Relaxed structures: In0.5Ga0.5As/AlAs0.125Sb0.875 on InP(001)

Each layer is strained to the substrate's lattice, and an alloy is one quasirandom cell.

A superlattice of the two layers (Al24As28Ga12In12Sb20), relaxed in r2SCAN:
96
Lattice="8.3226 0 0 0 8.3226 0 0 0 36.4557" pbc="T T T"
Ga 4.148 4.094 0.549
Ga 4.175 0.058 0.614
Ga 0.007 4.167 0.632
In 8.298 8.312 0.755
As 2.1 4.138 1.953
As 6.216 4.22 1.981
As 2.222 0.024 2.094
As 6.091 8.254 2.165
Ga 6.174 6.185 3.52
In 2.131 2.127 3.624
In 6.199 2.13 3.604
In 2.143 6.198 3.572
As 8.203 6.233 4.932
As 8.321 2.077 5.115
As 4.281 6.127 5.105
As 4.171 2.196 5.253
Ga 4.207 4.207 6.644
In 8.284 4.211 6.607
In 4.203 8.281 6.632
In 8.274 8.262 6.609
As 2.183 4.272 8.036
As 6.146 4.169 8.154
As 2.073 8.209 8.151
As 6.244 0.001 8.269
In 2.115 2.118 9.558
Ga 6.206 2.122 9.577
Ga 2.122 6.198 9.552
Ga 6.213 6.21 9.563
As 0.002 6.128 10.863
As 8.216 2.201 10.975
As 4.172 6.233 10.983
As 4.27 2.086 11.095
Ga 4.206 4.2 12.423
Ga 8.274 4.207 12.394
Ga 4.207 8.28 12.405
In 8.291 8.288 12.354
As 2.071 4.174 13.694
As 2.172 8.317 13.762
As 6.248 4.276 13.87
As 6.166 8.205 13.894
In 2.101 2.104 15.287
In 6.229 2.071 15.339
In 2.083 6.225 15.318
Ga 6.235 6.251 15.388
As 4.227 6.251 16.847
As 0.027 2.057 16.886
As 4.14 2.072 16.916
As 8.253 6.263 16.861
Al 8.311 4.15 18.189
Al 4.173 4.178 18.188
Al 0.082 0.012 18.281
Al 4.085 8.31 18.255
As 2.1 0.013 19.747
Sb 6.229 0.025 19.791
Sb 6.232 4.129 19.801
Sb 2.089 4.163 19.77
Al 2.085 6.357 21.227
Al 2.171 1.984 21.294
Al 6.244 6.243 21.337
Al 6.133 2.071 21.436
Sb 0.027 2.065 22.868
As 4.118 2.062 22.865
Sb 0.032 6.26 22.88
Sb 4.133 6.254 22.88
Al 4.152 0.103 24.38
Al 4.139 4.053 24.362
Al 0.002 0.006 24.484
Al 0.018 4.157 24.461
Sb 2.104 0.013 26.035
Sb 6.213 0.017 26.026
Sb 2.106 4.147 26.039
Sb 6.216 4.147 26.03
Al 2.079 2.078 27.643
Al 2.093 6.244 27.627
Al 6.228 6.261 27.643
Al 6.245 2.065 27.659
Sb 4.148 2.047 29.244
Sb 0.015 2.056 29.255
Sb 0.014 6.268 29.264
Sb 4.146 6.28 29.253
Al 0.005 4.143 30.836
Al 4.156 4.159 30.779
Al 0.111 0.022 30.931
Al 4.061 0.008 30.912
As 2.102 0.044 32.429
Sb 6.233 0.029 32.417
Sb 2.114 4.131 32.412
Sb 6.208 4.123 32.398
Al 2.101 6.345 33.848
Al 6.231 6.23 33.946
Al 2.198 1.994 34
Al 6.107 2.081 34.067
Sb 8.321 2.124 35.48
Sb 0.032 6.196 35.455
Sb 4.139 6.266 35.511
As 4.147 2.049 35.564
